Relaxed point defects in Ni2Ga3 (P-4c2)

Each is one defect in a periodic cell, named by the atoms that it adds and removes. Nearby atoms may have rearranged, and its site needn't be the most stable one. Unless it was free, the lattice is the bulk crystal's, which may come from another functional.

One Ni vacancy (Ga48Ni31), relaxed in r2SCAN:
79
Lattice="-11.0418 0 0 5.5209 5.5209 9.0729 0 22.0835 18.1459" pbc="T T T"
Ga -0.942 1.644 1.616
Ni -2.996 2.69 2.24
Ga -1.323 3.41 3.742
Ga -6.86 3.814 4.006
Ni -5.318 5.579 4.644
Ni -0.249 5.292 4.705
Ga 1.881 4.371 5.376
Ga -3.554 4.354 5.538
Ni -8.529 7.903 6.682
Ga -4.096 6.718 6.775
Ga -1.158 4.397 6.876
Ga -6.269 4.609 6.88
Ga 0.761 6.252 6.856
Ga -6.589 7.228 7.732
Ga -4.453 9.335 7.732
Ni 2.763 5.39 7.839
Ni -2.899 5.248 8.149
Ga -1.322 7.251 8.151
Ga -9.72 9.312 8.151
Ni -5.398 5.685 9.036
Ni -5.643 10.877 9.036
Ni -10.95 11.109 9.174
Ga 1.887 6.947 9.423
Ga -1.887 9.615 9.423
Ga -3.483 6.736 9.958
Ga -7.559 9.826 9.958
Ga -3.732 12.034 9.994
Ni 0 8.281 10.1
Ga -9.072 12.285 10.115
Ga -4.579 9.398 10.689
Ga -1.154 11.878 11.237
Ni -2.525 8.352 11.313
Ga -6.34 11.702 11.391
Ga 0.847 9.984 11.493
Ni -2.955 13.694 11.545
Ni -8.087 13.911 11.545
Ni -3.1 10.888 12.262
Ni 2.766 10.945 12.527
Ga 1.099 12.947 12.626
Ga -1.099 14.657 12.626
Ga -4.556 12.712 13
Ga -6.486 14.893 13
Ni -0.203 16.504 13.717
Ga -1.917 12.218 13.982
Ga 3.627 12.6 14.032
Ga -3.627 15.005 14.032
Ga -9.125 15.386 13.982
Ga -1.966 17.729 14.611
Ni 0 13.802 14.669
Ni -5.521 13.802 14.977
Ni 3.008 14.181 15.755
Ga -1.425 15.365 15.848
Ga -6.282 15.832 15.929
Ga -4.362 17.686 15.949
Ga 0.748 17.475 15.953
Ni -8.467 19.176 16.011
Ni -2.575 19.47 16.011
Ni 2.758 16.694 16.912
Ni -2.622 16.835 17.222
Ga -6.712 18.501 17.419
Ga -4.33 20.145 17.419
Ga -1.205 18.634 17.804
Ga 1.205 20.012 17.804
Ni -5.613 22.016 18.247
Ga -1.789 21.091 19.067
Ga -7.491 20.841 19.188
Ni -5.521 19.323 19.409
Ni 0 19.323 19.739
Ga -4.367 21.247 20.31
Ga 0.819 21.424 20.464
Ga -6.367 23.142 20.566
Ni -2.421 22.237 21.335
Ni 2.755 22.18 21.6
Ga 1.323 24.194 21.888
Ga -4.182 23.79 22.152
Ni 0.249 22.312 22.85
Ga -1.881 23.234 23.522
Ni 0 24.844 23.79
Ni -5.521 24.844 23.858
